Relaxed structures: In0.0625Al0.9375N/AlN on AlN(0001)

Each layer is strained to the substrate's lattice, and an alloy is one quasirandom cell.

A superlattice of the two layers (Al46In2N48), relaxed in r2SCAN:
96
Lattice="6.204 0 0 -3.102 5.3728 0 0 0 30.053" pbc="T T T"
N 1.672 0.825 0.588
N 4.532 0.826 0.588
N 0 3.722 0.588
N 3.102 3.582 0.67
In 0 1.791 1.311
Al 3.102 1.78 1.259
Al -1.541 4.483 1.259
Al 1.541 4.483 1.259
N 3.102 1.784 3.181
N -1.545 4.481 3.181
N 1.545 4.481 3.181
N 0 1.791 3.42
Al 1.572 0.883 3.846
Al 4.632 0.883 3.846
Al 0 3.606 3.846
Al 3.102 3.582 3.777
N 1.564 0.888 5.734
N 4.64 0.888 5.734
N 0 3.597 5.734
N 3.102 3.582 5.68
Al 0 1.791 6.297
Al 3.102 1.801 6.311
Al -1.559 4.473 6.311
Al 1.559 4.473 6.311
N 0 1.791 8.214
N 3.102 1.806 8.194
N -1.564 4.47 8.194
N 1.564 4.47 8.194
Al 1.566 0.887 8.777
Al 4.638 0.887 8.777
Al 0 3.599 8.777
Al 3.102 3.582 8.819
N 1.672 0.826 10.651
N 4.532 0.826 10.651
N 3.102 3.582 10.74
N 0 3.721 10.651
Al 3.102 1.779 11.324
Al -1.541 4.483 11.324
Al 1.541 4.483 11.324
In 0 1.791 11.375
N 3.102 1.785 13.247
N -1.546 4.48 13.247
N 1.546 4.48 13.247
N 0 1.791 13.486
Al 3.102 3.582 13.848
Al 1.573 0.883 13.91
Al 4.631 0.883 13.91
Al 0 3.607 13.91
N 1.566 0.887 15.796
N 4.638 0.887 15.796
N 0 3.599 15.796
N 3.102 3.582 15.758
Al 0 1.791 16.349
Al 3.102 1.795 16.383
Al -1.555 4.475 16.383
Al 1.555 4.475 16.383
N 0 1.791 18.252
N 3.102 1.795 18.271
N -1.555 4.475 18.271
N 1.555 4.475 18.271
Al 1.548 0.897 18.851
Al 4.656 0.897 18.851
Al 0 3.579 18.851
Al 3.102 3.582 18.867
N 1.55 0.896 20.744
N 4.654 0.896 20.744
N 0 3.581 20.744
N 3.102 3.582 20.754
Al 0 1.791 21.336
Al 3.102 1.789 21.335
Al -1.549 4.478 21.335
Al 1.549 4.478 21.335
N 0 1.791 23.227
N 3.102 1.789 23.227
N -1.549 4.479 23.227
N 1.549 4.479 23.227
Al 1.55 0.896 23.818
Al 4.654 0.896 23.818
Al 0 3.581 23.818
Al 3.102 3.582 23.807
N 1.549 0.897 25.711
N 4.655 0.897 25.711
N 0 3.579 25.711
N 3.102 3.582 25.694
Al 0 1.791 26.311
Al 3.102 1.797 26.29
Al -1.556 4.475 26.29
Al 1.556 4.475 26.29
N 0 1.791 28.216
N 3.102 1.801 28.177
N -1.56 4.472 28.177
N 1.56 4.472 28.177
Al 1.569 0.885 28.768
Al 4.635 0.885 28.768
Al 0 3.602 28.768
Al 3.102 3.582 28.797

A superlattice of the two layers (Al47InN48), relaxed in r2SCAN:
96
Lattice="6.204 0 0 -3.102 5.3728 0 0 0 30.053" pbc="T T T"
N 0 1.791 0.673
N 3.102 1.789 0.671
N -1.55 4.478 0.671
N 1.55 4.478 0.671
Al 1.55 0.896 1.268
Al 4.654 0.896 1.268
Al 0 3.581 1.268
Al 3.102 3.582 1.259
N 1.549 0.897 3.168
N 4.655 0.897 3.168
N 0 3.58 3.168
N 3.102 3.582 3.151
Al 0 1.791 3.772
Al 3.102 1.796 3.753
Al -1.556 4.475 3.753
Al 1.556 4.475 3.753
N 3.102 1.801 5.646
N -1.56 4.472 5.646
N 1.56 4.472 5.646
N 0 1.791 5.685
Al 1.568 0.885 6.243
Al 4.636 0.885 6.243
Al 0 3.602 6.243
Al 3.102 3.582 6.271
N 1.672 0.826 8.123
N 4.532 0.826 8.123
N 0 3.721 8.123
N 3.102 3.582 8.205
Al 3.102 1.78 8.798
Al -1.542 4.483 8.798
Al 1.542 4.483 8.798
In 0 1.791 8.851
N 3.102 1.786 10.728
N -1.546 4.48 10.728
N 1.546 4.48 10.728
N 0 1.791 10.967
Al 3.102 3.582 11.335
Al 1.573 0.883 11.396
Al 4.631 0.883 11.396
Al 0 3.607 11.396
N 1.566 0.887 13.289
N 4.638 0.887 13.289
N 0 3.599 13.289
N 3.102 3.582 13.252
Al 0 1.791 13.849
Al 3.102 1.795 13.881
Al -1.554 4.475 13.881
Al 1.554 4.475 13.881
N 0 1.791 15.759
N 3.102 1.795 15.776
N -1.554 4.475 15.776
N 1.554 4.475 15.776
Al 1.549 0.897 16.363
Al 4.655 0.897 16.363
Al 0 3.579 16.363
Al 3.102 3.582 16.375
N 1.55 0.896 18.263
N 4.654 0.896 18.263
N 0 3.581 18.263
N 3.102 3.582 18.269
Al 0 1.791 18.859
Al 3.102 1.79 18.858
Al -1.55 4.478 18.858
Al 1.55 4.478 18.858
N 0 1.791 20.757
N 3.102 1.79 20.756
N -1.551 4.478 20.756
N 1.551 4.478 20.756
Al 3.102 3.582 21.349
Al 1.551 0.895 21.35
Al 4.653 0.895 21.35
Al 0 3.582 21.35
N 1.551 0.896 23.248
N 4.653 0.896 23.248
N 0 3.582 23.248
N 3.102 3.582 23.247
Al 0 1.791 23.842
Al 3.102 1.791 23.842
Al -1.551 4.477 23.842
Al 1.551 4.477 23.842
N 0 1.791 25.74
N 3.102 1.791 25.74
N -1.551 4.477 25.74
N 1.551 4.477 25.74
Al 1.551 0.896 26.334
Al 4.653 0.896 26.334
Al 0 3.582 26.334
Al 3.102 3.582 26.336
N 1.551 0.896 28.232
N 4.653 0.896 28.232
N 0 3.582 28.232
N 3.102 3.582 28.234
Al 0 1.791 28.828
Al 3.102 1.79 28.827
Al -1.55 4.478 28.827
Al 1.55 4.478 28.827
